Relaxed structures: CdBr2 on arsenene

In the stack, the two sheets are strained by up to about 3% to share a cell.

The stack (As18Br14Cd7), relaxed in r2SCAN+rVV10:
39
Lattice="10.6167 0 0 -5.3084 9.1944 0 0 0 22.1393" pbc="T T F"
As 3.535 0.003 6.999
As 7.075 0.001 7
As 1.773 3.065 6.994
As 5.309 3.065 7.002
As 8.846 3.059 6.995
As -0.003 6.131 6.99
As 3.542 6.133 6.996
As 7.076 6.129 6.999
As 5.308 9.193 7.001
As 0.006 2.046 8.377
As 3.54 2.046 8.384
As 7.078 2.041 8.386
As -1.768 5.101 8.372
As 1.769 5.113 8.368
As 5.308 5.108 8.385
As -3.539 8.17 8.384
As -0.007 8.172 8.377
As 3.534 8.175 8.383
Br 2.585 0.608 11.993
Br 9.403 1.922 11.998
Br 5.617 3.234 11.992
Br 1.827 4.541 12.009
Br -1.966 5.87 12.005
Br 4.863 7.174 11.993
Br 1.076 8.491 11.999
Cd 0.312 0.17 13.563
Cd 7.137 1.484 13.562
Cd 3.345 2.796 13.563
Cd -0.447 4.11 13.565
Cd 6.377 5.425 13.563
Cd 2.587 6.739 13.565
Cd -1.206 8.051 13.564
Br 4.86 1.045 15.125
Br 1.068 2.357 15.127
Br 7.893 3.673 15.126
Br 4.102 4.986 15.126
Br 0.31 6.299 15.126
Br -3.483 7.613 15.127
Br 3.345 8.925 15.127
